Relaxed surfaces of Sc3Pt7Si4 (C2/m)

Miller indices refer to the conventional cell with roughly a = 15.1 Å, b = 3.9 Å, c = 9.2 Å, beta = 123.9°. A slab's termination, or an adsorbate's site, needn't be the most stable one. Unless it was free, the lattice is the bulk crystal's, which may come from another functional.

A (112) slab (35 Pt, 15 Sc and 20 Si atoms), relaxed in r2SCAN:
70
Lattice="7.7596 0 0 2.9927 11.6528 0 0 0 25.9053" pbc="T T F"
Si 4.306 8.185 7.514
Si 8.204 6.928 7.605
Pt 8.769 4.609 7.749
Pt 6.969 0.634 8.049
Pt 6.54 8.621 7.952
Pt 4.467 10.45 8.019
Sc 2.114 1.651 8.141
Sc 9.489 9.5 8.058
Pt 7.355 11.424 8.105
Pt 4.875 2.486 8.256
Si 7.222 3.004 8.322
Sc 5.749 5.707 8.271
Pt 2.708 6.813 8.427
Si 3.279 4.271 8.499
Si 7.283 9.922 9.917
Si 3.233 11.151 9.869
Pt 7.969 7.496 10.033
Sc 5.449 0.884 10.454
Pt 0.474 1.816 10.469
Pt 3.25 2.77 10.517
Pt 6.22 3.732 10.471
Sc 8.91 4.675 10.459
Pt 5.508 11.61 10.457
Pt 4.049 5.557 10.578
Sc 4.883 8.607 10.596
Si 6.42 6.055 11.033
Si 2.366 7.248 11.014
Pt 9.463 9.795 10.957
Si 3.313 1.171 12.417
Si 6.989 2.36 12.428
Pt 6.969 10.333 12.422
Pt 1.581 2.839 12.897
Sc 4.474 3.744 12.92
Pt 7.253 4.695 12.929
Pt 2.334 5.649 12.953
Pt 5.174 6.602 12.976
Sc 7.953 7.554 12.985
Pt 3.087 8.458 13.009
Sc 3.83 11.475 12.953
Pt 5.459 0.964 13.483
Si 5.439 8.938 13.477
Si 9.114 10.127 13.488
Pt 2.964 1.502 14.948
Si 2.302 4.049 14.892
Si 6.007 5.242 14.872
Sc 7.545 2.69 15.309
Pt 8.379 5.74 15.327
Sc 3.517 6.623 15.447
Pt 6.208 7.565 15.434
Pt 9.177 8.527 15.389
Pt 4.194 9.481 15.436
Pt 9.912 11.34 15.448
Sc 6.978 10.414 15.451
Pt 4.458 3.801 15.872
Si 1.435 0.147 16.036
Si 5.144 1.375 15.988
Si 9.148 7.027 17.406
Pt 1.96 4.485 17.478
Sc 6.679 5.59 17.634
Si 5.206 8.294 17.583
Pt 7.553 8.811 17.649
Sc 2.939 1.797 17.847
Sc 2.554 9.646 17.764
Pt 8.065 11.526 17.801
Pt 7.961 0.847 17.887
Pt 5.458 10.663 17.856
Pt 5.887 2.676 17.953
Pt 3.658 6.688 18.156
Si 4.223 4.369 18.301
Si 8.121 3.113 18.391

A (20-1) slab (14 Pt, 6 Sc and 8 Si atoms), relaxed in r2SCAN with the first 10 atoms held:
28
Lattice="3.9044 0 0 1.9522 7.9518 0 0 0 28.035" pbc="T T F"
Pt 1.952 5.424 12.209
Si 1.952 7.912 12.32
Sc 1.952 2.255 12.815
Si 3.904 4.55 13.31
Pt 3.904 7.038 13.422
Pt 3.904 0.693 14.613
Sc 1.952 5.638 15.139
Pt 3.904 3.376 15.31
Si 1.952 1.766 15.669
Pt 3.904 7.359 16.397
Pt 3.904 6.507 7.863
Sc 3.904 3.437 8.022
Si 1.952 7.883 8.058
Pt 1.952 1.376 8.195
Pt 1.952 5.047 9.149
Si 1.952 2.785 10.036
Pt 3.904 1.131 10.345
Sc 3.904 6.899 10.41
Pt 3.904 3.875 10.977
Si 3.904 4.99 17.086
Pt 1.952 3.347 17.56
Sc 3.904 1.099 17.725
Pt 1.952 6.12 18.047
Pt 3.904 7.493 19.61
Si 1.952 2.315 19.726
Sc 3.904 4.484 19.782
Pt 3.904 1.33 20.415
Si 1.952 6.565 20.489

A (111) slab (56 Pt, 24 Sc and 32 Si atoms), relaxed in r2SCAN:
112
Lattice="9.8758 0 0 -3.9287 14.3344 0 0 0 27.4683" pbc="T T F"
Pt 7.518 3.566 7.695
Pt 0.428 7.974 7.68
Pt 7.288 0.897 7.791
Sc -0.004 5 8.125
Sc 3.07 12.117 8.106
Pt -0.105 2.129 8.443
Pt 2.908 9.285 8.401
Pt 3.274 4.904 8.517
Pt 6.27 12.081 8.481
Si 2.308 6.995 8.599
Si 5.263 14.145 8.574
Si 5.623 4.424 8.741
Si 5.29 0.511 8.943
Si -1.548 7.714 8.901
Si -1.296 11.698 8.935
Si 4.96 10.177 9.117
Si 1.93 3.032 9.166
Sc 2.278 0.156 9.277
Sc 5.272 7.256 9.292
Pt 0.785 12.64 9.615
Pt 4.386 2.534 9.707
Pt 7.647 5.603 9.724
Pt -2.44 9.725 9.696
Sc 0.5 9.589 9.949
Sc 7.309 2.446 10.091
Pt 3.178 13.884 10.305
Pt 0.217 6.725 10.353
Pt 3.003 10.951 10.592
Pt 0.003 3.806 10.656
Pt 9.618 0.683 10.848
Pt 2.723 7.859 10.868
Sc 2.513 5.06 11.116
Sc 5.515 12.218 11.078
Pt 5.506 4.811 11.313
Pt 5.207 9.198 11.415
Pt -1.324 12.053 11.42
Pt 2.204 2.058 11.474
Si 1.096 11.681 11.929
Si 7.944 4.542 11.988
Si 4.596 6.869 11.987
Si -2.308 14.075 11.995
Sc 7.64 7.401 12.134
Sc 4.659 0.21 12.152
Si 4.235 3.041 12.312
Si -2.641 10.224 12.279
Si 7.621 0.677 12.355
Si 0.73 7.872 12.376
Pt 0.145 5.572 12.935
Pt 3.122 12.722 12.875
Pt 6.701 2.707 12.984
Pt -0.171 9.911 12.974
Sc -0.19 2.559 13.195
Sc 2.783 9.728 13.219
Pt 2.581 6.804 13.484
Pt 5.558 13.964 13.45
Pt 5.316 11.003 13.707
Pt 2.332 3.846 13.761
Pt 2.091 0.885 14.018
Pt 5.068 8.045 13.984
Sc 4.866 5.121 14.249
Sc -2.037 12.289 14.274
Pt 7.82 4.938 14.494
Pt -2.373 9.277 14.533
Pt 0.947 12.142 14.484
Pt 4.527 2.127 14.594
Si 6.918 6.976 15.093
Si 0.028 14.172 15.113
Si 0.414 4.625 15.189
Si 3.413 11.808 15.157
Sc 6.918 0.305 15.316
Sc 0.008 7.448 15.335
Si 0.081 0.773 15.473
Si 6.552 3.168 15.54
Si 3.052 7.979 15.481
Si -0.295 10.307 15.48
Pt 8.973 2.796 16.048
Pt 5.445 12.791 15.994
Pt 2.441 5.651 16.054
Pt 2.143 10.037 16.156
Sc 2.134 2.63 16.39
Sc 5.136 9.789 16.352
Pt 4.925 6.99 16.601
Pt -1.97 14.166 16.62
Pt -2.23 11.043 16.812
Pt 4.646 3.898 16.876
Pt 7.432 8.124 17.115
Pt 4.471 0.965 17.164
Sc 0.339 12.403 17.377
Sc 7.148 5.259 17.52
Pt 0.002 9.245 17.745
Pt 0.213 5.124 17.772
Pt 3.263 12.315 17.761
Pt 6.863 2.209 17.853
Sc 9.3 0.359 18.191
Sc 2.377 7.592 18.177
Si 5.718 11.817 18.302
Si 2.688 4.671 18.351
Si 6.288 0.004 18.525
Si 8.945 3.151 18.533
Si -0.679 7.135 18.567
Si 2.025 10.425 18.727
Si 2.386 0.704 18.894
Si 5.34 7.854 18.87
Pt 1.378 2.768 18.988
Pt 4.374 9.945 18.951
Pt -2.122 12.72 19.026
Pt 4.74 5.564 19.067
Sc -2.223 9.849 19.343
Sc 4.578 2.731 19.363
Pt 0.361 13.951 19.678
Pt 7.221 6.875 19.788
Pt 0.131 11.282 19.774

A (001) slab (28 Pt, 12 Sc and 16 Si atoms), relaxed in r2SCAN:
56
Lattice="7.7596 0 0 1.9646 7.5577 0 0 0 30.0696" pbc="T T F"
Sc 7.485 0.077 7.844
Pt 5.41 2.268 8.036
Pt 6.651 6.727 8.003
Si 3.295 3.156 8.727
Si 4.383 6.944 8.678
Pt 2.769 5.355 9.428
Pt 1.744 1.532 9.475
Si 7.182 2.234 9.468
Si 8.156 5.877 9.474
Sc 5.549 4.594 9.923
Sc 4.568 0.832 10.04
Pt 7.378 0.092 10.683
Pt 8.41 3.862 10.662
Pt 3.425 3.17 11.246
Pt 4.419 6.895 11.23
Pt 6.263 2.416 11.794
Pt 7.247 6.173 11.805
Sc 1.292 1.665 12.499
Sc 2.278 5.471 12.501
Si 6.557 0.314 12.997
Pt 4.246 0.921 13.039
Si 7.527 4.091 12.978
Pt 5.189 4.697 12.973
Si 3.43 3.142 13.727
Si 4.435 6.917 13.711
Pt 1.27 3.71 14.696
Pt 2.291 7.468 14.7
Sc 5.94 2.512 15.03
Sc 6.922 6.247 15.04
Pt 2.811 1.291 15.37
Pt 3.832 5.05 15.374
Si 1.672 5.617 16.342
Si 0.667 1.843 16.358
Pt 6.651 0.28 17.03
Si 4.34 0.888 17.073
Pt 7.672 4.062 17.097
Si 5.334 4.669 17.092
Sc 2.824 3.288 17.568
Sc 3.81 7.094 17.57
Pt 5.615 2.586 18.265
Pt 6.599 6.343 18.275
Pt 0.683 1.864 18.839
Pt 1.677 5.589 18.824
Pt 3.519 1.109 19.386
Pt 4.452 4.897 19.407
Sc 6.329 0.37 20.03
Sc 7.313 4.165 20.146
Si 4.706 2.883 20.596
Pt 2.333 3.404 20.642
Si 5.68 6.525 20.601
Pt 3.358 7.227 20.594
Si 1.807 5.603 21.343
Si 0.719 1.815 21.392
Pt 7.452 6.492 22.034
Pt 6.211 2.032 22.067
Sc 3.412 1.125 22.226
